Relaxed structures: Pm-3m RbAu(110) on Pbam Pb3O4(100)

3 cells of RbAu(110) on 2 of Pb3O4(100), with [1-11] along [001]; the film is strained by −0.3% and −1.9% in the plane and +0.7% along its normal. The learned potential PET-MAD placed the film on the substrate, for up to three pairs of terminations. DFT then relaxed up to 6 Å on each side of the interface, with the rest of the substrate held and the rest of the film rigid, and the same atoms of each slab alone.

The interface (24 Au, 56 O, 42 Pb and 24 Rb atoms), relaxed in r2SCAN+rVV10:
146
Lattice="6.878 0 0 0 9.8833 0 0 0 60.48" pbc="T T F"
O 1.724 1.006 7.769
O 5.163 1.006 7.769
O 0.002 8.006 7.8
O 3.441 8.006 7.8
Pb 0.003 0.054 8.686
Pb 3.442 0.054 8.686
Pb 1.721 3.101 8.819
Pb 5.16 3.101 8.819
Pb 1.721 6.942 8.781
Pb 5.16 6.942 8.781
O 0.003 1.98 9.82
O 3.442 1.98 9.82
O 1.72 8.987 9.863
O 5.159 8.987 9.863
O 1.72 4.048 11.062
O 5.159 4.048 11.062
O 3.436 6.847 11.15
O 6.875 6.847 11.15
Pb 1.723 1.833 12.146
Pb 5.162 1.833 12.146
Pb 0 4.949 12.177
Pb 3.439 4.949 12.177
Pb 1.717 8.053 12.18
Pb 5.156 8.053 12.18
O 0 3.029 13.18
O 3.439 3.029 13.18
O 1.72 5.833 13.277
O 5.159 5.833 13.277
O 1.72 0.891 14.465
O 5.159 0.891 14.465
O 0 7.971 14.562
O 3.439 7.971 14.562
Pb 1.72 3.094 15.52
Pb 5.159 3.094 15.52
Pb 0 0 15.573
Pb 3.439 0 15.573
Pb 1.72 6.789 15.626
Pb 5.159 6.789 15.626
O 0 1.912 16.584
O 3.439 1.912 16.584
O 1.72 8.992 16.68
O 5.159 8.992 16.68
O 1.72 4.051 17.869
O 5.159 4.051 17.869
O 0 6.854 17.966
O 3.439 6.854 17.966
Pb 1.72 1.848 18.924
Pb 5.159 1.848 18.924
Pb 0 4.942 18.977
Pb 3.439 4.942 18.977
Pb 1.72 8.036 19.03
Pb 5.159 8.036 19.03
O 0 3.029 19.988
O 3.439 3.029 19.988
O 1.72 5.833 20.085
O 5.159 5.833 20.085
O 1.72 0.891 21.273
O 5.159 0.891 21.273
O 0 7.971 21.37
O 3.439 7.971 21.37
Pb 1.72 3.094 22.328
Pb 5.159 3.094 22.328
Pb 0 0 22.381
Pb 3.439 0 22.381
Pb 1.72 6.789 22.434
Pb 5.159 6.789 22.434
O 0 1.912 23.392
O 3.439 1.912 23.392
O 1.72 8.992 23.489
O 5.159 8.992 23.489
O 1.72 4.051 24.677
O 5.159 4.051 24.677
O 0 6.854 24.774
O 3.439 6.854 24.774
Pb 1.717 1.832 25.562
Pb 3.446 4.937 25.784
Pb 6.872 4.939 25.776
Pb 5.155 8.045 25.812
Pb 5.152 1.839 25.934
Pb 1.722 8.019 25.861
O 0.057 3.022 26.771
O 3.371 3.036 26.818
O 1.719 5.816 26.887
O 5.163 5.827 26.899
O 1.719 0.874 27.997
O 5.221 0.902 28.126
O 3.494 8.051 28.074
O 0.03 7.863 28.191
Pb 1.739 2.982 28.808
Pb 3.48 0.008 29.226
Pb 1.756 6.818 29.244
Pb 5.157 6.801 29.158
Pb 0.032 9.85 29.166
Pb 5.25 3.096 29.694
O 3.386 1.94 30.114
O 1.758 8.944 30.217
O 0.11 1.803 30.275
O 5.179 8.944 30.269
Au 0.066 6.118 31.673
Rb 1.819 3.183 32.342
Au 5.133 4.077 32.418
Rb 3.582 7.238 32.406
Rb 6.446 0.149 32.612
Au 2.992 0.332 33.461
Au 3.014 5.255 35.173
Au 1.009 1.932 35.402
Rb 6.444 5.319 35.367
Au 4.94 8.587 35.358
Rb 4.436 2.162 35.555
Rb 1.559 8.449 35.658
Au 2.952 0.344 38.345
Rb 6.391 0.344 38.345
Rb 1.806 3.638 38.345
Au 5.245 3.638 38.345
Au 0.659 6.933 38.345
Rb 4.098 6.933 38.345
Au 0.659 1.991 41.225
Rb 4.098 1.991 41.225
Au 2.952 5.285 41.225
Rb 6.391 5.285 41.225
Rb 1.806 8.58 41.225
Au 5.245 8.58 41.225
Au 2.952 0.344 44.105
Rb 6.391 0.344 44.105
Rb 1.806 3.638 44.105
Au 5.245 3.638 44.105
Au 0.659 6.933 44.105
Rb 4.098 6.933 44.105
Au 0.659 1.991 46.986
Rb 4.098 1.991 46.986
Au 2.952 5.285 46.986
Rb 6.391 5.285 46.986
Rb 1.806 8.58 46.986
Au 5.245 8.58 46.986
Rb 6.39 0.339 49.795
Rb 1.805 3.634 49.795
Rb 4.097 6.928 49.795
Au 2.952 0.341 49.892
Au 5.245 3.636 49.892
Au 0.659 6.93 49.892
Au 0.651 1.991 52.554
Au 2.944 5.286 52.554
Au 5.236 8.58 52.554
Rb 4.095 1.988 52.758
Rb 6.387 5.282 52.758
Rb 1.802 8.577 52.758

The strained slab of Pm-3m RbAu(110) alone (24 Au and 24 Rb atoms), relaxed in r2SCAN+rVV10:
48
Lattice="6.878 0 0 0 9.8833 0 0 0 33.6" pbc="T T F"
Rb 6.392 0.375 6.707
Rb 1.807 3.67 6.707
Rb 4.1 6.964 6.707
Au 2.949 0.378 6.909
Au 5.242 3.673 6.909
Au 0.656 6.967 6.909
Au 0.662 2.023 9.573
Au 2.955 5.317 9.573
Au 5.248 8.612 9.573
Rb 4.103 2.022 9.669
Rb 6.396 5.316 9.669
Rb 1.81 8.611 9.669
Au 2.957 0.378 12.479
Rb 6.396 0.378 12.479
Rb 1.811 3.672 12.479
Au 5.25 3.672 12.479
Au 0.664 6.967 12.479
Rb 4.103 6.967 12.479
Au 0.664 2.025 15.36
Rb 4.103 2.025 15.36
Au 2.957 5.32 15.36
Rb 6.396 5.32 15.36
Rb 1.811 8.614 15.36
Au 5.25 8.614 15.36
Au 2.957 0.378 18.24
Rb 6.396 0.378 18.24
Rb 1.811 3.672 18.24
Au 5.25 3.672 18.24
Au 0.664 6.967 18.24
Rb 4.103 6.967 18.24
Au 0.664 2.025 21.12
Rb 4.103 2.025 21.12
Au 2.957 5.32 21.12
Rb 6.396 5.32 21.12
Rb 1.811 8.614 21.12
Au 5.25 8.614 21.12
Rb 6.395 0.373 23.93
Rb 1.81 3.668 23.93
Rb 4.102 6.962 23.93
Au 2.957 0.376 24.026
Au 5.25 3.67 24.026
Au 0.664 6.965 24.026
Au 0.656 2.026 26.689
Au 2.949 5.32 26.689
Au 5.241 8.614 26.689
Rb 4.1 2.022 26.893
Rb 6.392 5.316 26.893
Rb 1.807 8.611 26.893
